Relaxed point defects in TbBi2O4Cl (P4/mmm)

Each is one defect in a periodic cell, named by the atoms that it adds and removes. Nearby atoms may have rearranged, and its site needn't be the most stable one. Unless it was free, the lattice is the bulk crystal's, which may come from another functional.

One Tb vacancy (Bi16Cl8O32Tb7, charge -3), loosely relaxed in r2SCAN:
63
Lattice="-7.7351 -7.7351 0 7.7351 -7.7351 0 0 -7.7351 8.989" pbc="T T T"
Tb -0.003 -7.737 -0.001
Tb 3.942 -7.738 0
Tb -0.002 -3.793 0.001
O -1.954 -11.597 1.374
O 1.947 -11.601 1.374
O -3.861 -9.686 1.374
O -0.001 -9.672 1.38
O 3.859 -9.687 1.375
O -1.94 -7.735 1.379
O 1.934 -7.736 1.382
O -3.865 -5.787 1.374
O 0 -5.8 1.381
O 3.86 -5.786 1.374
O -1.954 -3.878 1.375
O 1.948 -3.872 1.374
O -0.003 -13.416 1.5
O -5.683 -7.737 1.497
O 5.677 -7.736 1.506
O -0.004 -2.057 1.504
Bi -1.893 -13.575 2.503
Bi 1.89 -13.579 2.501
Bi -1.953 -9.688 2.47
Bi 1.949 -9.69 2.469
Bi -5.843 -9.63 2.497
Bi 5.839 -9.631 2.499
Bi -1.954 -5.786 2.471
Bi 1.951 -5.783 2.472
Cl -0.009 -15.478 4.489
Cl -3.869 -11.602 4.493
Cl -0.002 -11.601 4.495
Cl 3.869 -11.601 4.494
Cl 7.73 -11.6 4.496
Cl -3.865 -7.737 4.491
Cl 0.001 -7.736 4.499
Cl 3.865 -7.74 4.492
Bi -1.955 -17.423 6.521
Bi 1.95 -17.421 6.516
Bi -5.842 -13.577 6.484
Bi 5.838 -13.58 6.489
Bi -1.955 -13.519 6.514
Bi 1.949 -13.522 6.512
Bi -1.898 -9.63 6.492
Bi 1.89 -9.633 6.486
O 0 -21.15 7.484
O -5.681 -15.472 7.479
O 5.68 -15.471 7.489
O -0.001 -9.793 7.487
O -1.951 -19.334 7.613
O 1.948 -19.329 7.613
O -3.866 -17.423 7.613
O -0.003 -17.406 7.605
O 3.86 -17.422 7.613
O -1.939 -15.469 7.606
O 1.936 -15.471 7.61
O -3.866 -13.52 7.613
O -0.004 -13.536 7.607
O 3.859 -13.521 7.612
O -1.951 -11.61 7.614
O 1.949 -11.615 7.613
Tb -0.002 -19.415 8.988
Tb -3.947 -15.473 8.985
Tb -3.87 -11.603 8.988
Tb 3.866 -11.604 8.988

One Tb vacancy (Bi16Cl8O32Tb7, charge -2, atomic moments summing to 0.8 μB), loosely relaxed in r2SCAN:
63
Lattice="-7.7351 -7.7351 0 7.7351 -7.7351 0 0 -7.7351 8.989" pbc="T T T"
Tb -0.002 -11.666 -0.001
Tb 3.925 -7.736 0.004
Tb 3.865 -3.869 -0.001
O -1.951 -11.596 1.38
O 1.945 -11.601 1.382
O -3.865 -9.68 1.379
O 0 -9.673 1.383
O 3.86 -9.684 1.379
O -1.939 -7.736 1.381
O 1.934 -7.737 1.385
O -3.865 -5.793 1.379
O 0 -5.799 1.382
O 3.86 -5.789 1.379
O -1.951 -3.877 1.379
O 1.945 -3.871 1.381
O -0.004 -13.423 1.499
O -5.696 -7.737 1.488
O 5.68 -7.738 1.506
O -0.005 -2.051 1.5
Bi -1.905 -13.565 2.512
Bi 1.901 -13.568 2.506
Bi -1.947 -9.681 2.48
Bi 1.945 -9.682 2.482
Bi -5.835 -9.641 2.508
Bi 5.83 -9.645 2.516
Bi -1.947 -5.792 2.478
Bi 1.944 -5.79 2.479
Cl -0.003 -15.469 4.489
Cl -3.868 -11.602 4.493
Cl -0.002 -11.607 4.494
Cl 3.862 -11.609 4.493
Cl -3.87 -7.736 4.493
Cl 0 -7.736 4.497
Cl 3.865 -7.734 4.493
Cl -0.001 -3.869 4.493
Bi -1.95 -17.418 6.504
Bi 1.942 -17.417 6.509
Bi -5.835 -13.563 6.473
Bi 5.83 -13.567 6.478
Bi -1.95 -13.526 6.508
Bi 1.943 -13.527 6.512
Bi -1.905 -9.64 6.479
Bi 1.901 -9.643 6.473
O 0 -21.157 7.488
O -5.685 -15.471 7.48
O 5.691 -15.471 7.498
O 0 -9.786 7.488
O -1.949 -19.335 7.607
O 1.947 -19.33 7.609
O -3.865 -17.419 7.609
O -0.006 -17.408 7.604
O 3.862 -17.416 7.608
O -1.939 -15.472 7.602
O 1.935 -15.472 7.607
O -3.866 -13.523 7.608
O -0.005 -13.535 7.604
O 3.862 -13.527 7.608
O -1.95 -11.607 7.606
O 1.947 -11.612 7.608
Tb -3.93 -15.471 8.983
Tb -0.002 -15.471 8.988
Tb -3.87 -11.604 8.988
Tb -0.002 -11.543 8.988

One interstitial O atom (Bi16Cl8O33Tb8, charge -1, atomic moments summing to 0.9 μB), loosely relaxed in r2SCAN:
65
Lattice="-7.7351 -7.7351 0 7.7351 -7.7351 0 0 -7.7351 8.989" pbc="T T T"
Tb 3.811 -11.615 0.007
Tb -0.023 -7.751 0.003
Tb -3.924 -7.73 0.007
Tb -0.023 -3.859 0.004
O -0.054 -13.54 1.38
O -1.916 -11.612 1.383
O 1.938 -11.465 1.449
O -3.856 -9.703 1.405
O -0.002 -9.653 1.396
O 3.879 -9.642 1.404
O -5.797 -7.879 1.448
O -1.939 -7.753 1.402
O 1.933 -7.718 1.371
O 5.819 -7.733 1.383
O -3.75 -5.806 1.406
O 0 -5.806 1.38
O 3.873 -5.805 1.394
O -1.939 -3.858 1.403
O 1.933 -3.893 1.372
O -0.001 -1.957 1.396
Bi 1.967 -13.54 2.349
Bi -1.953 -13.54 2.501
Bi -5.796 -9.732 2.536
Bi -1.926 -9.678 2.5
Bi 5.808 -9.668 2.499
Bi 1.939 -9.613 2.536
Bi -1.894 -5.806 2.52
Bi 1.936 -5.806 2.5
Cl 3.869 -15.453 4.482
Cl -3.866 -15.442 4.487
Cl -0.003 -15.441 4.498
Cl -3.867 -11.639 4.487
Cl -0.002 -11.64 4.499
Cl 3.869 -11.627 4.482
Cl -0.002 -7.718 4.505
Cl -0.002 -3.892 4.504
Bi 1.928 -17.348 6.449
Bi -1.942 -17.403 6.486
Bi -1.914 -13.539 6.485
Bi 1.931 -13.54 6.486
Bi 5.761 -13.539 6.466
Bi -1.942 -9.678 6.487
Bi 1.927 -9.733 6.45
Bi -5.836 -13.54 6.637
O 1.927 -19.2 7.537
O -5.808 -15.615 7.537
O -0.118 -21.275 7.581
O -1.93 -19.327 7.584
O -3.867 -17.427 7.59
O -0.013 -17.376 7.581
O 3.868 -17.388 7.59
O -1.952 -15.468 7.603
O 1.934 -15.452 7.615
O 5.806 -15.487 7.584
O -3.814 -13.54 7.605
O -0.006 -13.54 7.592
O 3.867 -13.54 7.607
O -1.952 -11.611 7.604
O 1.933 -11.628 7.615
O -0.013 -9.704 7.582
Tb -3.846 -19.329 8.983
Tb 0.055 -19.349 8.979
Tb -7.681 -15.466 8.979
Tb 3.89 -15.486 8.983
O -5.799 -13.54 8.986

One interstitial Cl atom (Bi16Cl9O32Tb8, charge -1), loosely relaxed in r2SCAN:
65
Lattice="-7.7351 -7.7351 0 7.7351 -7.7351 0 0 -7.7351 8.989" pbc="T T T"
O 1.931 -11.569 1.331
O -5.807 -7.736 1.325
O -1.938 -3.865 1.35
O 1.931 -3.905 1.324
O -0.032 -13.541 1.368
O -1.938 -11.604 1.35
O -3.846 -9.665 1.371
O 0.018 -9.662 1.356
O 3.851 -9.661 1.354
O -1.922 -7.735 1.366
O 1.932 -7.736 1.383
O 5.784 -7.735 1.37
O -3.848 -5.807 1.373
O 0.017 -5.809 1.354
O 3.852 -5.81 1.352
O -0.034 -1.931 1.366
Bi 1.927 -13.499 2.439
Bi -5.807 -9.709 2.435
Bi -1.962 -13.534 2.477
Bi -1.908 -9.676 2.473
Bi 1.935 -9.656 2.481
Bi 5.773 -9.671 2.477
Bi -1.907 -5.793 2.473
Bi 1.935 -5.814 2.478
Cl 0.004 -19.274 4.476
Cl -0.833 -15.466 4.494
Cl 2.015 -15.477 4.463
Cl 0.001 -11.664 4.477
Cl 3.859 -11.683 4.476
Cl -3.879 -11.52 4.476
Cl -2.911 -7.731 4.496
Cl 0.264 -7.733 4.468
Cl 3.669 -7.732 4.473
Bi -1.968 -17.407 6.481
Bi 1.924 -17.44 6.517
Bi -5.803 -13.545 6.471
Bi -1.968 -13.534 6.481
Bi 1.924 -13.503 6.513
Bi 5.829 -13.528 6.485
Bi -1.907 -9.677 6.486
Bi 1.933 -9.66 6.468
O 0.024 -21.276 7.604
O 1.931 -19.366 7.623
O -1.936 -19.335 7.614
O -3.893 -17.4 7.604
O -0.036 -17.397 7.588
O 3.888 -17.396 7.582
O -5.801 -15.47 7.564
O -1.959 -15.47 7.588
O 1.927 -15.47 7.625
O 5.82 -15.47 7.596
O -3.892 -13.541 7.606
O -0.034 -13.545 7.585
O 3.888 -13.545 7.579
O -1.937 -11.605 7.614
O 1.931 -11.577 7.616
O 0.025 -9.664 7.602
Tb -0.01 -19.337 8.973
Tb -3.872 -15.471 8.981
Tb -0.007 -15.47 8.967
Tb 3.869 -15.47 8.963
Tb -3.865 -11.601 8.973
Tb -0.01 -11.605 8.97
Tb 3.871 -11.605 8.97
Tb -0.002 -7.735 8.979

One interstitial Bi atom (Bi17Cl8O32Tb8, charge +5), relaxed in r2SCAN:
65
Lattice="-7.7351 -7.7351 0 7.7351 -7.7351 0 0 -7.7351 8.989" pbc="T T T"
Tb -0.198 -11.406 0.005
Tb 3.845 -7.716 0
Tb -3.666 -3.667 0.003
O -5.805 -7.626 1.342
O -3.977 -5.799 1.342
O 0.116 -13.537 1.358
O 1.927 -11.715 1.352
O -1.956 -11.6 1.414
O -3.86 -9.693 1.411
O 3.877 -9.651 1.415
O -0.01 -9.65 1.418
O -1.917 -7.746 1.412
O 1.932 -7.738 1.395
O 5.781 -7.743 1.412
O -0.001 -5.806 1.396
O 3.864 -5.805 1.396
O -1.913 -3.863 1.416
O 1.931 -3.871 1.397
O -0.007 -1.957 1.414
Bi -1.989 -13.54 2.502
Bi -5.798 -9.722 2.497
Bi 1.935 -9.617 2.499
Bi -1.885 -5.806 2.495
Bi 1.934 -5.804 2.498
Bi -1.935 -9.673 2.562
Bi 5.805 -9.67 2.559
Bi 1.91 -13.53 2.934
Cl 0.049 -15.415 4.442
Cl 0.052 -11.665 4.44
Cl -3.915 -15.424 4.528
Cl 3.817 -15.43 4.473
Cl -7.682 -11.651 4.524
Cl -3.914 -11.659 4.529
Cl 3.816 -11.647 4.47
Cl 0.055 -7.69 4.525
Bi -5.808 -13.545 6.051
Bi -1.933 -17.413 6.427
Bi -1.938 -9.672 6.425
Bi 1.935 -17.358 6.49
Bi -1.892 -13.541 6.488
Bi 1.928 -13.541 6.489
Bi 5.741 -13.54 6.489
Bi 1.933 -9.726 6.487
O 0.118 -21.275 7.638
O 1.945 -19.455 7.64
O -1.952 -19.339 7.576
O -3.858 -17.432 7.569
O -0.005 -17.392 7.575
O 3.876 -17.384 7.574
O -1.91 -15.484 7.571
O 1.933 -15.474 7.59
O 5.782 -15.478 7.573
O -5.8 -15.366 7.631
O -3.978 -13.549 7.634
O -0.003 -13.54 7.59
O 3.862 -13.54 7.59
O -1.916 -11.599 7.573
O 1.933 -11.607 7.591
O -0.011 -9.693 7.572
Tb -3.665 -15.678 8.982
Tb 0.021 -15.453 8.986
Bi -5.793 -13.541 8.988
Tb 0.021 -11.628 8.986
Tb 3.844 -11.629 8.988
Tb -0.198 -7.941 8.985

O in place of one Cl atom (Bi16Cl7O33Tb8, charge -1), loosely relaxed in r2SCAN:
64
Lattice="-7.7351 -7.7351 0 7.7351 -7.7351 0 0 -7.7351 8.989" pbc="T T T"
Tb 0.025 -11.593 0.034
Tb -3.851 -7.72 0.013
Tb -0.02 -7.736 0.011
Tb 3.856 -7.736 0.005
Tb 0.009 -3.867 0.024
Tb -3.91 -11.572 0.062
Tb 3.824 -11.627 0.07
O 1.916 -11.472 1.307
O -5.773 -7.74 1.291
O -3.806 -5.807 1.349
O -0.009 -13.545 1.404
O -1.944 -11.646 1.408
O -3.849 -9.655 1.381
O -0.064 -9.658 1.395
O 3.898 -9.633 1.422
O -1.932 -7.743 1.414
O 1.913 -7.738 1.358
O 5.805 -7.721 1.355
O -0.054 -5.809 1.378
O 3.867 -5.819 1.414
O 1.904 -3.94 1.354
O -1.928 -3.809 1.418
O -0.002 -1.913 1.379
Bi -1.953 -13.553 2.506
Bi -1.983 -9.664 2.505
Bi 1.908 -9.69 2.476
Bi 5.806 -9.634 2.509
Bi -1.988 -5.793 2.495
Bi 1.895 -5.781 2.483
Bi -5.948 -9.471 2.635
Bi 1.728 -13.831 2.693
O 0.777 -15.476 3.759
Cl 0.013 -19.277 4.508
Cl -3.831 -15.466 4.524
Cl 0.014 -11.667 4.503
Cl -3.846 -11.642 4.544
Cl -3.739 -7.725 4.523
Cl -0.01 -7.741 4.546
Cl 3.905 -11.558 4.555
Bi -1.953 -17.416 6.501
Bi 1.931 -17.404 6.481
Bi -5.811 -13.532 6.46
Bi -1.955 -13.516 6.495
Bi 1.933 -13.529 6.492
Bi 5.782 -13.514 6.5
Bi -1.957 -9.681 6.496
Bi 1.925 -9.659 6.469
O -0.012 -21.261 7.606
O -1.944 -19.31 7.615
O 1.928 -19.346 7.561
O -3.876 -17.399 7.583
O 0.013 -17.396 7.595
O 3.852 -17.407 7.613
O -5.807 -15.466 7.568
O -1.925 -15.463 7.6
O 1.93 -15.463 7.583
O 5.788 -15.469 7.584
O -3.882 -13.532 7.568
O 0.011 -13.536 7.59
O 3.858 -13.524 7.617
O -1.942 -11.621 7.614
O 1.929 -11.587 7.581
O -0.013 -9.67 7.595
Tb -0.01 -7.731 8.945

O in place of one Tb atom (Bi16Cl8O33Tb7, charge -1), loosely relaxed in r2SCAN:
64
Lattice="-7.7351 -7.7351 0 7.7351 -7.7351 0 0 -7.7351 8.989" pbc="T T T"
Tb -3.869 -11.605 0.007
Tb 3.871 -11.598 0.021
Tb 3.925 -7.758 0.025
Tb -0.003 -7.739 0.023
Tb -0.022 -3.809 0.024
Tb -0.007 -11.623 0.078
Tb -3.887 -7.743 0.08
O -1.96 -11.587 1.38
O 1.947 -11.593 1.362
O -3.851 -9.695 1.38
O -0.005 -9.686 1.407
O 3.862 -9.697 1.385
O -1.953 -7.742 1.403
O 1.933 -7.746 1.398
O -3.859 -5.788 1.36
O -0.008 -5.803 1.399
O 3.861 -5.785 1.35
O -1.963 -3.875 1.386
O 1.953 -3.878 1.35
O -0.022 -13.402 1.501
O -5.672 -7.757 1.498
O 5.67 -7.744 1.521
O -0.009 -2.074 1.526
Bi -1.91 -13.585 2.506
Bi 1.883 -13.588 2.484
Bi -1.951 -9.69 2.501
Bi 1.959 -9.684 2.494
Bi -5.846 -9.646 2.5
Bi 5.839 -9.631 2.521
Bi -1.949 -5.778 2.491
Bi 1.946 -5.792 2.466
Cl -0.016 -15.492 4.515
Cl 3.871 -15.434 4.534
Cl 0.037 -11.596 4.533
Cl -0.025 -7.758 4.484
Cl 0.015 -19.389 4.602
Cl -3.918 -15.456 4.598
Cl -3.889 -11.619 4.565
Cl 3.858 -11.615 4.567
Bi -5.626 -13.36 6.293
Bi 5.69 -13.634 6.448
Bi 1.835 -9.784 6.442
Bi -1.958 -17.424 6.537
Bi 1.923 -17.369 6.51
Bi 1.907 -13.56 6.484
Bi -1.9 -13.544 6.503
Bi -1.921 -9.66 6.499
O 1.897 -19.355 7.55
O 5.644 -15.484 7.49
O -5.937 -15.336 7.537
O -3.884 -13.572 7.549
O -0.009 -9.825 7.489
O 0.132 -21.409 7.55
O -1.883 -19.414 7.603
O -3.942 -17.356 7.602
O -0.008 -17.404 7.634
O 3.826 -17.443 7.618
O -1.934 -15.474 7.632
O 1.924 -15.466 7.627
O 0 -13.544 7.629
O 3.831 -13.526 7.574
O -1.971 -11.642 7.621
O 1.946 -11.639 7.575
O -7.167 -14.908 8.237

O in place of one Tb atom (Bi16Cl8O33Tb7, charge -3), loosely relaxed in r2SCAN:
64
Lattice="-7.7351 -7.7351 0 7.7351 -7.7351 0 0 -7.7351 8.989" pbc="T T T"
O 6.083 -7.736 0.479
O -1.928 -7.749 1.329
O 1.997 -7.749 1.337
O 1.973 -11.594 1.363
O -1.953 -11.527 1.367
O -3.877 -9.668 1.376
O 0.029 -9.659 1.385
O 3.952 -9.704 1.388
O -3.874 -5.827 1.376
O 0.03 -5.839 1.383
O 3.947 -5.79 1.39
O -1.95 -3.969 1.368
O 1.968 -3.899 1.363
O -5.747 -7.745 1.468
O -0.036 -13.343 1.561
O -0.037 -2.142 1.552
O 5.747 -7.745 1.942
Bi 1.888 -13.594 2.495
Bi 1.992 -9.685 2.454
Bi -5.849 -9.632 2.494
Bi -1.944 -9.64 2.46
Bi -1.941 -5.856 2.459
Bi 1.992 -5.809 2.455
Bi -1.894 -13.384 2.605
Bi 5.842 -9.844 2.601
Cl -3.906 -7.747 4.38
Cl 0.02 -7.748 4.449
Cl -3.842 -15.484 4.513
Cl -3.896 -11.601 4.477
Cl 0.026 -11.587 4.486
Cl 3.847 -11.626 4.476
Cl 0.026 -3.906 4.483
Cl 0.045 -15.483 4.558
Bi 5.827 -13.532 6.423
Bi -1.909 -9.699 6.422
Bi -1.949 -17.415 6.52
Bi 1.961 -17.441 6.494
Bi -5.862 -13.594 6.475
Bi -1.948 -13.551 6.517
Bi 1.962 -13.526 6.492
Bi 1.873 -9.638 6.475
O 5.549 -15.484 7.16
O -0.03 -21.159 7.464
O -5.71 -15.484 7.482
O -0.03 -9.809 7.46
O 1.945 -19.361 7.605
O -1.941 -19.305 7.625
O 3.866 -17.474 7.599
O -3.869 -17.418 7.597
O 0.021 -17.413 7.598
O -1.925 -15.481 7.611
O 1.962 -15.482 7.553
O 0.021 -13.552 7.596
O -3.871 -13.547 7.597
O 3.868 -13.491 7.598
O -1.943 -11.66 7.624
O 1.946 -11.605 7.605
Tb 3.989 -15.483 8.931
Tb 0.002 -19.419 8.973
Tb -3.976 -15.483 8.974
Tb 0.044 -15.483 8.966
Tb -3.864 -11.634 8.973
Tb 3.871 -11.596 8.974
Tb 0.002 -11.548 8.971

O in place of one Tb atom (Bi16Cl8O33Tb7, charge -2, atomic moments summing to 0.9 μB), loosely relaxed in r2SCAN:
64
Lattice="-7.7351 -7.7351 0 7.7351 -7.7351 0 0 -7.7351 8.989" pbc="T T T"
O 6.268 -7.745 0.557
O -1.942 -7.747 1.319
O 1.988 -7.747 1.286
O 1.995 -11.553 1.357
O -1.973 -11.5 1.389
O -3.892 -9.656 1.377
O 0.016 -9.647 1.4
O 4.02 -9.618 1.382
O 4.02 -5.876 1.381
O -3.892 -5.838 1.378
O 0.016 -5.848 1.402
O -1.973 -3.993 1.391
O 1.994 -3.94 1.356
O -5.802 -7.747 1.47
O -0.044 -13.316 1.553
O -0.046 -2.177 1.556
O 5.998 -7.747 1.885
Bi 2.001 -9.663 2.443
Bi 2.001 -5.829 2.442
Bi 1.885 -13.595 2.503
Bi -5.851 -9.633 2.503
Bi -1.955 -9.605 2.478
Bi -1.955 -5.889 2.48
Bi -1.891 -13.277 2.637
Bi 5.842 -9.951 2.64
Cl -3.915 -7.747 4.411
Cl -3.812 -15.482 4.456
Cl 0.015 -15.483 4.52
Cl -3.891 -11.601 4.471
Cl 0.01 -11.568 4.48
Cl 3.841 -11.627 4.47
Cl 0.007 -7.746 4.463
Cl 0.013 -3.929 4.48
Bi 5.837 -13.535 6.438
Bi -1.899 -9.695 6.44
Bi 1.939 -17.457 6.47
Bi -1.966 -17.411 6.507
Bi -5.878 -13.601 6.474
Bi -1.967 -13.556 6.509
Bi 1.939 -13.508 6.47
Bi 1.856 -9.63 6.473
O 5.563 -15.482 7.254
O -0.034 -21.19 7.499
O -5.727 -15.483 7.491
O 1.977 -15.482 7.542
O -0.034 -9.775 7.501
O 1.927 -19.36 7.597
O -1.938 -19.309 7.628
O 3.844 -17.474 7.595
O -3.881 -17.429 7.597
O 0.015 -17.398 7.586
O -1.951 -15.484 7.605
O 0.014 -13.568 7.587
O -3.881 -13.537 7.598
O 3.844 -13.49 7.593
O -1.939 -11.657 7.628
O 1.925 -11.606 7.597
Tb 3.901 -15.481 8.837
Tb 0.008 -19.39 8.967
Tb -3.998 -15.483 8.974
Tb 0.02 -15.482 8.955
Tb -3.871 -11.635 8.963
Tb 0.006 -11.575 8.968
Tb 3.863 -11.594 8.962

O in place of one Tb atom (Bi16Cl8O33Tb7, charge +2, atomic moments summing to 2.6 μB), loosely relaxed in r2SCAN:
64
Lattice="-7.7351 -7.7351 0 7.7351 -7.7351 0 0 -7.7351 8.989" pbc="T T T"
Tb 3.857 -11.608 0.02
Tb -0.014 -7.747 0.04
Tb 3.856 -3.875 0.022
Tb -0.017 -11.56 0.103
Tb -3.825 -7.753 0.09
O -0.007 -13.435 1.444
O -1.959 -11.58 1.415
O 1.951 -11.576 1.378
O -3.849 -9.68 1.42
O -0.009 -9.682 1.439
O 3.883 -9.663 1.413
O -5.724 -7.753 1.441
O 1.924 -7.751 1.406
O -1.946 -7.744 1.431
O 5.773 -7.743 1.429
O -3.845 -5.79 1.373
O -0.012 -5.804 1.401
O 3.868 -5.806 1.363
O 1.924 -3.856 1.374
O -1.921 -3.842 1.408
O 0.004 -1.962 1.439
Bi 1.893 -13.569 2.481
Bi -1.893 -13.544 2.487
Bi -1.93 -9.666 2.548
Bi 1.944 -9.663 2.53
Bi -5.79 -9.639 2.515
Bi 5.81 -9.645 2.488
Bi -1.925 -5.792 2.522
Bi 1.93 -5.805 2.483
Cl -0.004 -19.346 4.544
Cl -0.04 -15.493 4.53
Cl 0.021 -11.593 4.549
Cl -0.018 -7.757 4.514
Cl -3.87 -15.479 4.55
Cl 3.876 -15.443 4.553
Cl -3.881 -11.624 4.592
Cl 3.874 -11.601 4.584
Bi -5.555 -13.286 6.22
Bi 1.864 -13.608 6.444
Bi 5.597 -13.591 6.434
Bi 1.882 -9.875 6.419
Bi -1.956 -17.427 6.542
Bi 1.895 -17.364 6.497
Bi -1.895 -13.57 6.499
Bi -1.911 -9.643 6.582
O 1.879 -19.374 7.545
O -3.902 -13.583 7.541
O 0.029 -9.785 7.529
O 0.172 -21.485 7.584
O -1.89 -19.448 7.624
O -3.964 -17.367 7.622
O -0.015 -17.412 7.644
O 3.819 -17.437 7.636
O -1.944 -15.48 7.637
O 1.909 -15.475 7.624
O 5.695 -15.446 7.556
O -5.996 -15.31 7.571
O -0.007 -13.558 7.622
O 3.79 -13.542 7.56
O 1.936 -11.68 7.56
O -1.965 -11.64 7.635
O -7.251 -15.004 8.031
Tb 3.863 -15.482 8.986
Tb -0.004 -11.602 8.971

O in place of one Bi atom (Bi15Cl8O33Tb8, charge +1), loosely relaxed in r2SCAN:
64
Lattice="-7.7351 -7.7351 0 7.7351 -7.7351 0 0 -7.7351 8.989" pbc="T T T"
Tb -0.032 -7.74 0.011
Tb -3.866 -3.878 0.009
O 1.945 -11.302 1.086
O -3.622 -5.771 1.152
O -1.913 -11.747 1.37
O -0.106 -9.679 1.436
O -4.008 -9.638 1.376
O 3.978 -9.579 1.428
O -1.959 -7.812 1.442
O 1.888 -7.793 1.365
O 5.875 -7.586 1.365
O -0.07 -5.832 1.365
O -1.859 -3.753 1.432
O 0.127 -1.854 1.37
O 3.774 -5.839 1.47
O 1.89 -3.941 1.461
O 0.289 -13.606 1.553
O -5.892 -7.468 1.557
O 1.393 -14.078 2.207
Bi 1.942 -9.737 2.446
Bi -1.962 -9.672 2.529
Bi 5.849 -9.619 2.523
Bi 1.81 -5.9 2.54
Bi -2.027 -5.778 2.482
Bi -2.129 -13.541 2.599
Bi -5.815 -9.846 2.599
Cl -3.942 -11.679 4.449
Cl -3.866 -15.436 4.464
Cl -7.712 -11.569 4.47
Cl 3.926 -11.493 4.534
Cl -0.066 -7.817 4.506
Cl 0.002 -15.471 4.61
Cl -0.02 -11.57 4.562
Cl -3.855 -7.787 4.571
Bi 1.916 -13.54 6.439
Bi -1.974 -9.704 6.445
Bi -1.952 -17.394 6.475
Bi 1.926 -17.37 6.477
Bi -5.838 -13.564 6.493
Bi -1.917 -13.527 6.461
Bi 5.766 -13.52 6.504
Bi 1.941 -9.688 6.516
O 1.908 -19.365 7.482
O -3.906 -13.544 7.486
O -1.946 -19.298 7.584
O -3.85 -17.4 7.601
O 0.011 -17.395 7.618
O 3.832 -17.408 7.588
O 5.769 -15.507 7.569
O -1.942 -15.443 7.621
O 1.932 -15.447 7.594
O 0.014 -13.53 7.583
O 3.872 -13.523 7.628
O -1.939 -11.627 7.593
O 1.94 -11.59 7.626
O -0.037 -9.692 7.573
O -0.055 -21.274 7.703
O -5.816 -15.494 7.709
Tb -0.082 -7.802 8.857
Tb 0.029 -19.257 8.952
Tb 3.849 -15.483 8.973
Tb -3.8 -15.402 8.969
Tb -0.023 -11.618 8.978
Tb 3.854 -11.607 8.982

O in place of one Bi atom (Bi15Cl8O33Tb8, charge -1), loosely relaxed in r2SCAN:
64
Lattice="-7.7351 -7.7351 0 7.7351 -7.7351 0 0 -7.7351 8.989" pbc="T T T"
Tb -3.872 -11.596 0.008
Tb -7.653 -7.763 0.004
Tb -3.876 -7.729 0.016
Tb -0.008 -7.733 0.009
Tb 3.868 -7.738 0.016
Tb -3.84 -3.953 0.001
Tb -0.018 -3.852 0.031
O -5.768 -8.06 1.118
O -3.548 -5.839 1.117
O 0.184 -13.464 1.447
O 1.873 -11.798 1.438
O -1.879 -11.695 1.352
O -3.756 -9.75 1.441
O 0.09 -9.735 1.355
O 3.76 -9.707 1.381
O -1.852 -7.85 1.442
O 5.839 -7.626 1.382
O -0.035 -5.782 1.378
O -1.943 -3.791 1.448
O 1.916 -3.83 1.377
O 1.909 -7.705 1.462
O 3.837 -5.784 1.46
O -0.075 -1.929 1.451
O 1.455 -13.047 2.081
Bi -1.888 -9.718 2.526
Bi 5.795 -9.661 2.529
Bi -5.777 -9.617 2.484
Bi -1.989 -5.824 2.474
Bi 1.888 -5.754 2.523
Bi -1.964 -13.511 2.565
Bi 1.912 -9.64 2.558
Cl -0.065 -19.286 4.522
Cl -3.839 -11.639 4.5
Cl 0.034 -7.763 4.5
Cl 3.815 -7.687 4.469
Cl -0.049 -15.495 4.57
Cl -0.016 -11.588 4.636
Cl 3.887 -11.553 4.573
Cl -3.765 -7.83 4.56
Bi -5.82 -13.518 6.448
Bi -1.961 -17.378 6.459
Bi 1.956 -17.386 6.493
Bi 5.778 -13.562 6.5
Bi -1.918 -13.54 6.478
Bi 1.924 -13.531 6.475
Bi -1.931 -9.675 6.499
Bi 1.933 -9.686 6.485
O -5.807 -15.429 7.483
O -3.907 -13.527 7.478
O -0.033 -21.269 7.632
O -1.949 -19.318 7.576
O 1.927 -19.308 7.631
O -3.888 -17.409 7.604
O -0.019 -17.387 7.575
O 3.885 -17.409 7.608
O -1.929 -15.454 7.603
O 1.95 -15.481 7.635
O 5.799 -15.492 7.609
O 3.872 -13.55 7.636
O 0.021 -13.546 7.608
O -1.93 -11.629 7.636
O 1.936 -11.628 7.606
O 0.023 -9.668 7.64
Tb -0.038 -19.303 8.88

O in place of one Bi atom (Bi15Cl8O33Tb8, charge -3), loosely relaxed in r2SCAN:
64
Lattice="-7.7351 -7.7351 0 7.7351 -7.7351 0 0 -7.7351 8.989" pbc="T T T"
Tb 0.056 -11.591 0.008
Tb -7.679 -7.747 0.007
Tb 3.852 -11.656 0.071
Tb -3.782 -11.57 0.08
Tb 3.953 -7.769 0.081
Tb -3.883 -7.683 0.071
Tb 0.036 -7.743 0.058
Tb 0.036 -3.861 0.058
O -1.21 -13.537 0.443
O 1.946 -11.357 1.176
O -5.789 -7.983 1.175
O 0.065 -13.537 1.28
O -3.691 -5.802 1.266
O -0.018 -9.625 1.445
O 1.982 -7.753 1.434
O -1.885 -7.744 1.427
O 0.034 -5.802 1.413
O -1.884 -3.861 1.427
O 1.983 -3.852 1.434
O -0.017 -1.98 1.444
O -3.775 -9.661 1.469
O 3.961 -9.678 1.47
O 3.861 -5.802 1.464
O -1.898 -11.496 1.556
O 5.838 -7.843 1.556
Bi -1.96 -13.538 2.512
Bi 1.964 -9.753 2.489
Bi -5.77 -9.586 2.491
Bi -2.015 -5.803 2.495
Bi 1.917 -5.803 2.529
Bi 5.847 -9.721 2.602
Bi -1.889 -9.618 2.604
Cl -3.772 -15.454 4.514
Cl -3.774 -11.621 4.513
Cl 0.038 -15.475 4.624
Cl 3.934 -15.464 4.637
Cl -7.674 -11.616 4.554
Cl 0.038 -11.599 4.622
Cl 3.935 -11.609 4.636
Cl 0.063 -7.722 4.554
Bi -5.717 -13.537 6.388
Bi -1.894 -17.378 6.517
Bi 1.993 -17.394 6.513
Bi -1.869 -13.536 6.523
Bi 2.016 -13.537 6.548
Bi 5.871 -13.537 6.548
Bi -1.894 -9.696 6.515
Bi 1.993 -9.681 6.512
O 0.143 -21.272 7.446
O 1.989 -19.354 7.504
O -5.746 -15.455 7.504
O -1.895 -19.293 7.614
O -3.822 -17.401 7.644
O 0.063 -17.386 7.624
O 3.913 -17.407 7.644
O -1.876 -15.462 7.64
O 5.84 -15.517 7.614
O -3.826 -13.536 7.55
O 0.065 -13.537 7.642
O -1.877 -11.61 7.641
O 0.063 -9.687 7.624
O 2.007 -15.465 7.671
O 3.943 -13.537 7.701
O 2.007 -11.609 7.671
